Relaxed structures: Fm-3m Cu(100) on Cmcm InVO4(011)

10 cells of Cu(100) on 1 of InVO4(011), with [01-3] along [100]; the film is strained by +1.9% and −4.9% in the plane and +2.2% along its normal. The learned potential PET-MAD placed the film on the substrate, for up to three pairs of terminations. DFT then relaxed up to 6 Å on each side of the interface, with the rest of the substrate held and the rest of the film rigid, and the same atoms of each slab alone.

The interface (Cu70In14O56V14), relaxed in r2SCAN+rVV10:
154
Lattice="5.7511 0 0 0 10.7321 0 0 0 44.8" pbc="T T F"
O 5.748 5.44 7.147
O 0.003 0.245 7.229
O 1.383 2.78 7.321
O 4.359 2.771 7.32
V 5.75 1.93 7.816
In 2.875 3.681 8.418
In 0.002 9.443 8.479
V 5.749 5.78 8.687
O 5.745 7.505 8.867
O 1.517 5.099 9.396
O 4.231 5.096 9.397
O 5.748 1.923 9.494
O 1.41 10.138 9.913
O 4.34 10.137 9.912
O 2.875 2.272 10.004
O 2.875 7.787 9.95
V 2.875 9.35 10.499
In 2.874 5.903 10.924
In 5.75 0.582 11.088
V 2.874 2.469 11.64
O 2.874 4.084 12.016
O 2.877 9.427 12.15
O 1.405 1.71 12.269
O 4.345 1.712 12.269
O 1.481 6.748 12.431
O 4.269 6.746 12.43
O 0.001 4.409 12.58
O 0.001 9.783 12.578
V 0 5.993 13.064
In 0 2.563 13.649
In 2.876 7.929 13.649
V 0 9.865 14.235
O 0 0.725 14.73
O 0 6.094 14.727
O 1.476 9.095 14.839
O 4.275 9.095 14.839
O 1.4 3.44 15.065
O 4.351 3.44 15.065
O 2.876 1.078 15.174
O 2.876 6.441 15.177
V 2.876 2.669 15.669
In 0 4.605 16.255
In 2.876 9.971 16.255
V 2.876 6.541 16.84
O 2.876 2.77 17.333
O 2.876 8.133 17.335
O 1.4 5.771 17.445
O 4.351 5.771 17.445
O 1.476 0.116 17.671
O 4.275 0.116 17.671
O 0 3.117 17.782
O 0 8.486 17.78
V 0 10.078 18.275
In 2.876 1.282 18.86
In 0 6.648 18.86
V 0 3.218 19.446
O 5.748 4.802 19.936
O 5.743 10.206 19.93
O 1.475 2.445 20.038
O 4.278 2.438 20.041
O 1.398 7.577 20.238
O 4.353 7.579 20.235
O 2.881 5.213 20.441
O 2.845 10.576 20.464
V 2.876 6.828 20.834
In 2.877 3.287 21.426
In 5.741 8.775 21.486
V 2.843 10.644 22.129
O 2.887 7.016 22.498
O 2.853 1.507 22.614
O 4.332 9.886 22.723
O 1.464 4.179 22.803
O 0.034 7.054 22.763
O 1.364 9.882 22.752
O 4.233 4.134 22.867
O 5.743 1.815 23.05
V 5.749 3.41 23.461
In 2.832 5.413 23.834
In 5.682 0.028 24.314
V 5.737 7.021 24.419
O 4.38 6.098 25.018
O 5.553 8.586 25.015
O 0.092 3.556 25.122
O 1.451 6.292 25.149
Cu 4.37 0.681 26.778
Cu 0.965 4.963 26.819
Cu 0.886 10.527 26.837
Cu 2.15 1.802 26.871
Cu 5.519 2.793 26.85
Cu 2.013 7.224 26.908
Cu 3.092 9.395 26.922
Cu 3.246 3.923 26.98
Cu 4.322 6.118 26.963
Cu 5.406 8.392 26.953
Cu 2.604 0.23 28.692
Cu 0.331 1.296 28.707
Cu 3.829 2.312 28.672
Cu 1.486 3.417 28.666
Cu 4.969 4.487 28.677
Cu 2.604 5.58 28.685
Cu 0.302 6.654 28.67
Cu 3.73 7.754 28.687
Cu 1.418 8.831 28.67
Cu 4.888 9.916 28.729
Cu 4.335 0.756 30.531
Cu 2.051 1.833 30.512
Cu 5.502 2.9 30.52
Cu 3.205 3.962 30.496
Cu 0.903 5.044 30.509
Cu 4.334 6.114 30.499
Cu 2.027 7.203 30.503
Cu 5.477 8.264 30.51
Cu 3.174 9.345 30.523
Cu 0.888 10.416 30.515
Cu 2.614 0.218 32.328
Cu 0.314 1.291 32.328
Cu 3.765 2.364 32.328
Cu 1.464 3.437 32.328
Cu 4.915 4.511 32.328
Cu 2.614 5.584 32.328
Cu 0.314 6.657 32.328
Cu 3.765 7.73 32.328
Cu 1.464 8.803 32.328
Cu 4.915 9.877 32.328
Cu 4.341 0.755 34.124
Cu 2.041 1.828 34.124
Cu 5.491 2.902 34.124
Cu 3.191 3.975 34.124
Cu 0.89 5.048 34.124
Cu 4.341 6.121 34.124
Cu 2.041 7.195 34.124
Cu 5.491 8.268 34.124
Cu 3.191 9.341 34.124
Cu 0.89 10.414 34.124
Cu 2.612 0.217 35.937
Cu 0.311 1.29 35.937
Cu 3.762 2.363 35.937
Cu 1.462 3.436 35.937
Cu 4.912 4.509 35.937
Cu 2.612 5.583 35.937
Cu 0.311 6.656 35.937
Cu 3.762 7.729 35.937
Cu 1.462 8.802 35.937
Cu 4.912 9.876 35.937
Cu 4.338 0.752 37.698
Cu 2.038 1.826 37.698
Cu 5.488 2.899 37.698
Cu 3.188 3.972 37.698
Cu 0.887 5.045 37.698
Cu 4.338 6.119 37.698
Cu 2.038 7.192 37.698
Cu 5.488 8.265 37.698
Cu 3.188 9.338 37.698
Cu 0.887 10.411 37.698

The strained slab of Fm-3m Cu(100) alone (Cu70), relaxed in r2SCAN+rVV10:
70
Lattice="5.7511 0 0 0 10.7321 0 0 0 24" pbc="T T F"
Cu 4.332 0.74 6.594
Cu 2.031 1.813 6.594
Cu 5.482 2.886 6.594
Cu 3.181 3.96 6.594
Cu 0.881 5.033 6.594
Cu 4.332 6.106 6.594
Cu 2.031 7.179 6.594
Cu 5.482 8.252 6.594
Cu 3.181 9.326 6.594
Cu 0.881 10.399 6.594
Cu 2.606 0.204 8.364
Cu 0.306 1.277 8.364
Cu 3.756 2.35 8.364
Cu 1.456 3.423 8.364
Cu 4.907 4.496 8.364
Cu 2.606 5.57 8.364
Cu 0.306 6.643 8.364
Cu 3.756 7.716 8.364
Cu 1.456 8.789 8.364
Cu 4.907 9.862 8.364
Cu 4.332 0.74 10.183
Cu 2.031 1.814 10.183
Cu 5.482 2.887 10.183
Cu 3.182 3.96 10.183
Cu 0.881 5.033 10.183
Cu 4.332 6.106 10.183
Cu 2.031 7.18 10.183
Cu 5.482 8.253 10.183
Cu 3.182 9.326 10.183
Cu 0.881 10.399 10.183
Cu 2.607 0.204 11.998
Cu 0.306 1.277 11.998
Cu 3.757 2.35 11.998
Cu 1.457 3.424 11.998
Cu 4.907 4.497 11.998
Cu 2.607 5.57 11.998
Cu 0.306 6.643 11.998
Cu 3.757 7.716 11.998
Cu 1.457 8.79 11.998
Cu 4.907 9.863 11.998
Cu 4.333 0.741 13.795
Cu 2.033 1.815 13.795
Cu 5.484 2.888 13.795
Cu 3.183 3.961 13.795
Cu 0.883 5.034 13.795
Cu 4.333 6.107 13.795
Cu 2.033 7.181 13.795
Cu 5.484 8.254 13.795
Cu 3.183 9.327 13.795
Cu 0.883 10.4 13.795
Cu 2.605 0.203 15.608
Cu 0.304 1.276 15.608
Cu 3.755 2.349 15.608
Cu 1.454 3.422 15.608
Cu 4.905 4.495 15.608
Cu 2.605 5.569 15.608
Cu 0.304 6.642 15.608
Cu 3.755 7.715 15.608
Cu 1.454 8.788 15.608
Cu 4.905 9.862 15.608
Cu 4.331 0.739 17.368
Cu 2.03 1.812 17.368
Cu 5.481 2.885 17.368
Cu 3.18 3.958 17.368
Cu 0.88 5.031 17.368
Cu 4.331 6.105 17.368
Cu 2.03 7.178 17.368
Cu 5.481 8.251 17.368
Cu 3.18 9.324 17.368
Cu 0.88 10.398 17.368
